Relaxed point defects in SrY2O4 (Pnma)

Each is one defect in a periodic cell, named by the atoms that it adds and removes. Nearby atoms may have rearranged, and its site needn't be the most stable one. Unless it was free, the lattice is the bulk crystal's, which may come from another functional.

One Sr vacancy (O48Sr11Y24, net moment 1.5 μB), relaxed in r2SCAN:
83
Lattice="10.0724 0 0 0 10.2278 0 10.0724 10.2278 11.9203" pbc="T T T"
O 1.191 2.656 0.152
O 1.27 5.966 0.188
O 1.191 9.277 0.152
O 4.339 2.656 0.871
O 4.291 5.966 0.917
O 4.339 9.277 0.871
Y 9.28 2.539 1.317
Y 5.842 4.269 1.308
Y 9.342 5.966 1.325
Y 5.842 7.664 1.308
Y 9.28 9.394 1.317
Y 5.599 11.08 1.39
Sr 2.492 4.065 1.79
Sr 2.492 7.868 1.79
O 7.144 2.56 2.035
O 7.144 9.372 2.035
O 7.208 5.966 2.083
O 9.937 4.244 2.574
O 9.937 7.689 2.574
O 9.692 11.08 2.659
O 4.924 4.254 3.385
O 4.924 7.678 3.385
O 5.06 11.08 3.516
O 12.199 5.966 3.926
O 12.202 9.299 4.035
O 12.202 12.861 4.035
Sr 7.549 11.08 4.131
Sr 7.518 4.254 4.164
Sr 7.518 7.678 4.164
Y 10.911 11.08 4.493
Y 10.841 4.275 4.64
Y 4.259 5.966 4.618
Y 10.841 7.657 4.64
Y 4.268 9.38 4.645
Y 4.268 12.781 4.645
O 9.28 5.966 5.035
O 9.302 9.347 5.033
O 9.302 12.814 5.033
O 6.311 5.966 5.733
O 6.318 9.354 5.753
O 6.318 12.807 5.753
O 13.87 7.66 6.21
O 13.871 11.08 6.214
O 13.87 14.5 6.21
O 10.831 11.08 6.81
O 10.824 7.657 6.899
O 10.824 14.503 6.899
Y 15.893 7.671 7.288
Y 9.306 9.389 7.275
Y 15.904 11.08 7.273
Y 9.306 12.771 7.275
Y 15.893 14.489 7.288
Y 9.269 16.194 7.284
Sr 12.61 9.387 7.717
Sr 12.61 12.773 7.717
Sr 12.633 16.194 7.723
O 7.955 11.08 8.042
O 7.952 7.68 8.052
O 7.952 14.48 8.052
O 15.283 9.381 8.546
O 15.283 12.78 8.546
O 15.255 16.194 8.546
O 10.251 9.411 9.312
O 10.251 12.749 9.312
O 10.177 16.194 9.32
O 13.002 11.08 9.796
O 12.978 14.493 9.803
O 12.978 17.895 9.803
Sr 17.662 9.393 10.139
Sr 17.662 12.767 10.139
Sr 17.644 16.194 10.124
Y 14.334 9.376 10.575
Y 14.334 12.784 10.575
Y 10.843 14.489 10.555
Y 14.313 16.194 10.593
Y 10.843 17.899 10.555
Y 10.924 11.08 10.68
O 15.847 11.08 11.004
O 15.883 14.512 10.958
O 15.883 17.876 10.958
O 18.926 11.08 11.666
O 18.864 14.5 11.676
O 18.864 17.888 11.676
